Relaxed point defects in KNbSe2 (P63/mmc)

Each is one defect in a periodic cell, named by the atoms that it adds and removes. Nearby atoms may have rearranged, and its site needn't be the most stable one. Unless it was free, the lattice is the bulk crystal's, which may come from another functional.

Se in place of one K atom (K13Nb14Se29, charge -3), relaxed in r2SCAN+rVV10:
56
Lattice="7.1855 6.2228 0 -1.7964 9.3342 0 0 0 16.1684" pbc="T T T"
Se 1.786 5.19 2.407
Se 3.556 8.302 2.437
Se 1.794 11.427 2.443
Se 5.38 11.389 2.442
Se -0.015 2.055 2.544
Se -0.033 8.311 2.547
Se 5.388 5.19 2.551
Nb 1.781 3.127 4.093
Nb -0.002 6.223 4.091
Nb 3.568 6.225 4.094
Nb 1.782 9.337 4.102
Nb 5.377 9.332 4.102
Nb 3.583 12.445 4.105
Nb 7.169 6.227 4.157
Se 1.779 5.187 5.71
Se 3.579 8.296 5.716
Se 1.777 11.413 5.714
Se 5.381 11.409 5.715
Se -0.01 2.098 5.752
Se 5.349 5.176 5.752
Se 0.002 8.283 5.751
K 1.797 3.134 8.074
K 0.003 6.209 8.073
K 3.568 6.222 8.075
K 7.18 6.223 8.071
K 1.808 9.336 8.069
K 5.373 9.35 8.071
K 3.579 12.425 8.07
Se -0.005 4.149 10.431
Se 3.601 4.144 10.431
Se 1.799 7.261 10.429
Se 5.376 7.275 10.394
Se 0.029 10.382 10.393
Se 3.599 10.371 10.435
Se 5.388 13.46 10.394
Nb 1.795 3.113 12.04
Nb 0 6.226 12.044
Nb 3.597 6.22 12.043
Nb -1.791 9.333 11.988
Nb 1.81 9.332 12.052
Nb 5.38 9.335 12.055
Nb 3.597 12.43 12.054
Se 5.411 7.249 13.6
Se -0.01 10.368 13.596
Se 5.393 13.503 13.602
Se 3.584 4.13 13.703
Se -0.003 4.17 13.704
Se 1.822 7.255 13.71
Se 3.592 10.368 13.74
K 1.624 2.875 16.155
K 3.872 6.204 16.151
Se 7.173 6.232 16.158
K -0.131 6.493 16.156
K 5.503 9.074 16.161
K 1.499 9.356 16.165
K 3.752 12.687 16.16

Se in place of one K atom (K13Nb14Se29, charge -2, atomic moments summing to 0.7 μB), relaxed in r2SCAN+rVV10:
56
Lattice="7.1855 6.2228 0 -1.7964 9.3342 0 0 0 16.1684" pbc="T T T"
Se 1.786 5.188 2.402
Se 3.561 8.304 2.437
Se 1.798 11.426 2.437
Se 5.384 11.388 2.438
Se -0.013 2.063 2.534
Se 5.391 5.191 2.534
Se -0.021 8.305 2.538
Nb 1.788 3.128 4.081
Nb -0.001 6.219 4.081
Nb 3.572 6.227 4.08
Nb 7.175 6.228 4.139
Nb 1.786 9.342 4.092
Nb 5.377 9.334 4.091
Nb 3.588 12.448 4.089
Se -0.007 2.097 5.737
Se 1.785 5.187 5.697
Se 5.356 5.18 5.736
Se 0.004 8.284 5.738
Se 3.578 8.295 5.705
Se 1.783 11.416 5.703
Se 5.383 11.409 5.704
K 1.795 3.13 8.074
K 0.005 6.209 8.073
K 3.569 6.219 8.074
K 7.181 6.223 8.072
K 1.807 9.338 8.07
K 5.373 9.35 8.071
K 3.579 12.429 8.07
Se -0.005 4.15 10.442
Se 3.594 4.142 10.442
Se 1.799 7.264 10.441
Se 5.374 7.274 10.407
Se 0.022 10.379 10.41
Se 3.593 10.371 10.448
Se 5.385 13.462 10.409
Nb 5.387 15.554 12.006
Nb 1.791 3.11 12.058
Nb 0.001 6.224 12.056
Nb 3.592 6.216 12.054
Nb 1.806 9.332 12.066
Nb 5.379 9.339 12.066
Nb 3.59 12.431 12.065
Se 5.399 7.254 13.608
Se -0.014 10.366 13.613
Se 5.388 13.497 13.612
Se 3.582 4.134 13.709
Se -0.005 4.169 13.708
Se 1.816 7.255 13.71
Se 3.592 10.37 13.743
K 1.642 2.903 16.156
K 3.84 6.206 16.151
Se 7.174 6.229 16.158
K -0.116 6.462 16.155
K 5.489 9.102 16.159
K 1.533 9.355 16.165
K 3.734 12.656 16.16

Se in place of one Nb atom (K14Nb13Se29, charge +1), relaxed in r2SCAN+rVV10:
56
Lattice="7.1855 6.2228 0 -1.7964 9.3342 0 0 0 16.1684" pbc="T T T"
K -1.774 9.325 0.052
Se 0.064 2.286 2.369
Se 5.262 5.027 2.395
Se 1.805 5.219 2.359
Se 0.076 8.247 2.417
Se 3.653 8.285 2.403
Se 1.728 11.314 2.423
Se 5.391 11.475 2.423
Nb 1.852 3.23 4.041
Nb 0.068 6.23 4.039
Nb 3.531 6.167 4.04
Se 6.32 6.747 4.042
Nb 1.845 9.241 4.04
Nb 5.414 9.434 4.041
Nb 3.476 12.35 4.041
Se 0.064 2.292 5.715
Se 5.257 5.025 5.689
Se 1.804 5.22 5.72
Se 0.074 8.249 5.659
Se 3.652 8.285 5.678
Se 1.728 11.314 5.657
Se 5.391 11.477 5.656
K -1.775 9.327 8.024
K 0.008 6.224 8.122
K 3.614 6.242 8.143
K 1.806 9.282 8.115
K 5.398 9.358 8.135
K 3.591 12.384 8.14
K 1.861 3.122 8.161
Se 0.031 4.142 10.505
Se 3.629 4.148 10.51
Se 1.821 7.246 10.51
Se 5.431 7.254 10.496
Se 0.021 10.358 10.496
Se 3.612 10.354 10.509
Se 5.41 13.482 10.494
Nb 1.826 3.095 12.125
Nb 0.017 6.214 12.125
Nb 3.63 6.219 12.125
Nb -1.77 9.322 12.125
Nb 1.812 9.318 12.125
Nb 5.418 9.32 12.124
Nb 3.624 12.434 12.125
Se 0.03 4.143 13.744
Se 3.629 4.148 13.74
Se 1.821 7.246 13.74
Se 3.613 10.355 13.74
Se 5.431 7.255 13.753
Se 0.021 10.358 13.753
Se 5.41 13.481 13.755
K 1.86 3.121 16.088
K 0.007 6.224 16.127
K 3.615 6.242 16.108
K 1.809 9.284 16.134
K 5.401 9.358 16.115
K 3.59 12.384 16.11

Se in place of one Nb atom (K14Nb13Se29, charge -1), loosely relaxed in r2SCAN+rVV10:
56
Lattice="7.1855 6.2228 0 -1.7964 9.3342 0 0 0 16.1684" pbc="T T T"
K 1.888 3.147 0.047
K 0.011 6.231 0.024
K 1.831 9.328 0.038
K 5.446 9.38 0.034
K 0.007 0.021 0.142
Se 5.022 4.984 2.03
Se 0.031 2.214 2.399
Se 1.818 5.207 2.423
Se 0.112 8.274 2.403
Se 1.81 11.347 2.435
Se 5.393 11.555 2.434
Se 3.738 8.289 2.452
Nb 1.848 3.157 4.041
Se 6.351 5.744 4.047
Nb 3.652 6.101 4.04
Nb 0.081 6.266 4.041
Nb 1.881 9.287 4.041
Nb 5.484 9.484 4.041
Nb 3.492 12.554 4.039
Se 3.739 8.288 5.628
Se 1.811 11.347 5.646
Se 5.392 11.556 5.647
Se 0.032 2.218 5.685
Se 1.82 5.207 5.658
Se 0.114 8.273 5.68
Se 5.024 4.986 6.044
K 0.008 0.023 7.936
K 1.888 3.146 8.036
K 1.831 9.329 8.043
K 5.445 9.382 8.048
K 0.012 6.228 8.057
K 3.492 6.37 8.18
K 3.632 12.312 8.188
Se 0.034 4.158 10.492
Se 3.619 4.17 10.502
Se 1.777 7.284 10.519
Se 5.424 7.27 10.492
Se 3.617 10.342 10.517
Se 0.014 10.39 10.481
Se 5.405 13.507 10.492
Nb 1.823 3.12 12.125
Nb -0.007 6.227 12.124
Nb 3.609 6.243 12.125
Nb -1.771 9.349 12.125
Nb 5.43 9.328 12.125
Nb 1.79 9.351 12.125
Nb 3.615 12.447 12.124
Se 3.619 4.17 13.746
Se 1.777 7.284 13.729
Se 3.617 10.342 13.732
Se 0.034 4.158 13.757
Se 5.424 7.27 13.757
Se 0.014 10.39 13.769
Se 5.405 13.506 13.757
K 3.489 6.369 16.069
K 3.631 12.31 16.061

Se in place of one Nb atom (K14Nb13Se29, charge -3), loosely relaxed in r2SCAN+rVV10:
56
Lattice="7.1855 6.2228 0 -1.7964 9.3342 0 0 0 16.1684" pbc="T T T"
K 1.942 3.17 0.048
K -0.062 6.242 0.048
K 5.443 9.318 0.032
K 1.758 9.269 0.062
K 7.112 6.215 0.259
Se 4.982 4.815 2.039
Se 0.093 2.284 2.418
Se 1.732 5.243 2.361
Se 0.021 8.25 2.434
Se 3.668 8.326 2.397
Se 1.704 11.251 2.447
Se 5.377 11.416 2.433
Nb 3.594 6.137 3.923
Se 6.246 6.808 4.003
Nb 3.47 12.331 3.991
Nb 1.852 3.28 4.087
Nb 0.014 6.197 4.061
Nb 1.823 9.242 4.065
Nb 5.492 9.425 4.124
Se 5.292 5.046 5.646
Se 1.89 5.311 5.676
Se 0.043 8.232 5.719
Se 3.663 8.26 5.668
Se 1.754 11.32 5.671
Se 5.32 11.499 5.661
Se 0.113 2.624 6.025
K -0.001 0.088 7.843
K 0.003 6.104 8.004
K 1.785 9.284 8.026
K 2.005 3.198 8.144
K 3.649 6.264 8.06
K 5.306 9.392 8.111
K 3.608 12.439 8.063
Se 0.026 4.129 10.502
Se 3.645 4.161 10.529
Se 1.805 7.233 10.485
Se 5.422 7.248 10.488
Se 0.001 10.365 10.482
Se 3.583 10.358 10.505
Se 5.411 13.485 10.469
Nb 1.824 3.097 12.135
Nb -0.001 6.209 12.121
Nb 3.621 6.23 12.134
Nb -1.776 9.322 12.124
Nb 1.775 9.308 12.117
Nb 5.414 9.311 12.125
Nb 3.634 12.432 12.133
Se 1.782 7.246 13.742
Se 3.595 10.31 13.733
Se 0.025 4.138 13.768
Se 3.634 4.149 13.756
Se 5.426 7.249 13.77
Se -0.003 10.361 13.781
Se 5.406 13.492 13.771
K 3.519 6.308 16.136
K 3.629 12.213 16.106

Se in place of one Nb atom (K14Nb13Se29, charge -2, atomic moments summing to 0.8 μB), relaxed in r2SCAN+rVV10:
56
Lattice="7.1855 6.2228 0 -1.7964 9.3342 0 0 0 16.1684" pbc="T T T"
K 1.936 3.158 0.041
K -0.055 6.238 0.044
K 5.445 9.32 0.022
K 1.76 9.269 0.053
K 7.115 6.203 0.248
Se 4.979 4.823 2.045
Se 0.077 2.276 2.412
Se 1.73 5.229 2.369
Se 0.027 8.252 2.441
Se 3.672 8.33 2.396
Se 1.699 11.251 2.448
Se 5.383 11.419 2.435
Nb 3.59 6.148 3.92
Se 6.245 6.795 4.024
Nb 3.463 12.341 3.984
Nb 1.846 3.26 4.089
Nb 0.02 6.217 4.061
Nb 1.831 9.237 4.066
Nb 5.487 9.421 4.126
Se 5.277 5.046 5.633
Se 1.887 5.303 5.668
Se 0.048 8.239 5.701
Se 3.661 8.261 5.676
Se 1.756 11.32 5.674
Se 5.323 11.509 5.66
Se 0.108 2.633 6.025
K -0.006 0.084 7.835
K 0.013 6.114 8.01
K 1.782 9.282 8.038
K 3.646 6.255 8.065
K 5.305 9.399 8.118
K 3.601 12.441 8.069
K 1.996 3.187 8.153
Se 0.032 4.13 10.507
Se 3.647 4.162 10.531
Se 1.81 7.237 10.49
Se 5.424 7.249 10.492
Se 0.003 10.363 10.487
Se 3.589 10.364 10.51
Se 5.414 13.485 10.477
Nb 1.827 3.096 12.135
Nb 0.004 6.208 12.12
Nb 3.619 6.227 12.134
Nb -1.776 9.322 12.126
Nb 1.783 9.314 12.117
Nb 5.415 9.313 12.123
Nb 3.63 12.432 12.136
Se 1.787 7.251 13.736
Se 3.6 10.314 13.732
Se 0.03 4.14 13.761
Se 3.634 4.149 13.753
Se 5.427 7.25 13.763
Se 0.004 10.36 13.775
Se 5.411 13.487 13.764
K 3.508 6.307 16.134
K 3.62 12.216 16.108

One K vacancy (K31Nb32Se64, charge -1), relaxed in r2SCAN+rVV10:
127
Lattice="14.3709 0 0 7.1855 12.4456 0 0 0 16.1684" pbc="T T T"
K 3.429 0.003 0.001
K 7.187 0 0
K 12.655 2.966 0
K 16.08 2.966 0
K 5.371 3.104 0.007
K 8.999 3.1 0.007
K 3.593 6.222 0
K 7.189 6.244 0.007
K 10.778 6.223 0
K 5.476 9.477 0.001
K 8.903 9.482 0
K 18.13 12.442 0
Se 14.369 2.033 2.445
Se 3.586 2.075 2.425
Se 7.182 2.079 2.415
Se 10.78 2.073 2.425
Se 5.391 5.187 2.415
Se 8.977 5.184 2.415
Se 12.572 5.164 2.402
Se 16.166 5.165 2.402
Se 7.185 8.303 2.425
Se 10.757 8.309 2.402
Se 14.368 8.298 2.398
Se 17.982 8.309 2.402
Se 8.943 11.432 2.444
Se 12.553 11.421 2.402
Se 16.183 11.421 2.402
Se 19.795 11.431 2.445
Nb 5.383 3.11 4.047
Nb 8.977 3.108 4.047
Nb 7.182 6.221 4.047
Nb 10.775 6.221 4.032
Nb 14.366 6.216 4.026
Nb 17.958 6.222 4.032
Nb 12.566 9.334 4.026
Nb 16.166 9.334 4.026
Nb 14.365 12.442 4.032
Nb 12.577 3.101 4.052
Nb 16.155 3.103 4.052
Nb 8.975 9.342 4.052
Nb 19.759 9.342 4.052
Nb 10.763 12.442 4.052
Nb 17.968 12.44 4.052
Nb 21.552 12.443 4.087
Se 3.592 2.078 5.679
Se 7.183 2.07 5.671
Se 10.773 2.075 5.679
Se 14.369 2.085 5.7
Se 5.384 5.19 5.671
Se 8.984 5.188 5.671
Se 12.574 5.191 5.663
Se 16.164 5.193 5.663
Se 7.185 8.295 5.679
Se 10.783 8.296 5.663
Se 14.369 8.297 5.652
Se 17.957 8.296 5.663
Se 8.989 11.405 5.7
Se 12.577 11.405 5.663
Se 16.16 11.405 5.663
Se 19.75 11.403 5.7
K 0.001 0 8.085
K 3.61 0.001 8.085
K 7.186 0 8.085
K 1.804 3.126 8.085
K 5.394 3.115 8.091
K 8.977 3.113 8.091
K 12.565 3.125 8.085
K 3.593 6.222 8.085
K 7.187 6.217 8.091
K 10.779 6.223 8.085
K 14.371 6.228 8.079
K 5.383 9.319 8.085
K 8.992 9.321 8.085
K 12.58 9.332 8.078
K 16.164 9.33 8.078
K 17.948 12.444 8.085
Se 1.808 1.041 10.47
Se 5.397 1.041 10.506
Se 8.981 1.04 10.506
Se 12.569 1.04 10.47
Se 3.6 4.149 10.506
Se 7.188 4.148 10.517
Se 10.775 4.15 10.506
Se 14.373 4.15 10.491
Se 5.393 7.252 10.506
Se 8.983 7.254 10.506
Se 12.573 7.257 10.499
Se 16.173 7.256 10.498
Se 7.189 10.361 10.469
Se 10.784 10.37 10.49
Se 14.375 10.375 10.498
Se 17.964 10.368 10.491
Nb 0.006 0.002 12.082
Nb 3.59 0.006 12.117
Nb 7.193 0.003 12.137
Nb 10.794 0.004 12.118
Nb 1.799 3.103 12.117
Nb 5.391 3.111 12.143
Nb 8.992 3.111 12.143
Nb 12.582 3.103 12.118
Nb 3.599 6.223 12.137
Nb 7.191 6.229 12.142
Nb 10.782 6.225 12.137
Nb 14.376 6.224 12.122
Nb 5.402 9.342 12.117
Nb 8.98 9.344 12.117
Nb 12.581 9.338 12.122
Nb 16.174 9.335 12.122
Se 1.762 1.014 13.724
Se 12.614 1.013 13.726
Se 14.373 4.143 13.744
Se 7.188 10.413 13.725
Se 10.778 10.373 13.743
Se 17.97 10.371 13.744
Se 5.374 1.024 13.767
Se 9.005 1.024 13.767
Se 3.576 4.136 13.767
Se 7.189 4.148 13.771
Se 10.8 4.137 13.767
Se 5.392 7.28 13.767
Se 8.985 7.281 13.767
Se 12.581 7.261 13.754
Se 16.166 7.259 13.754
Se 14.376 10.366 13.755
K 14.369 6.202 16.162
K 12.559 9.346 16.162
K 16.186 9.342 16.163
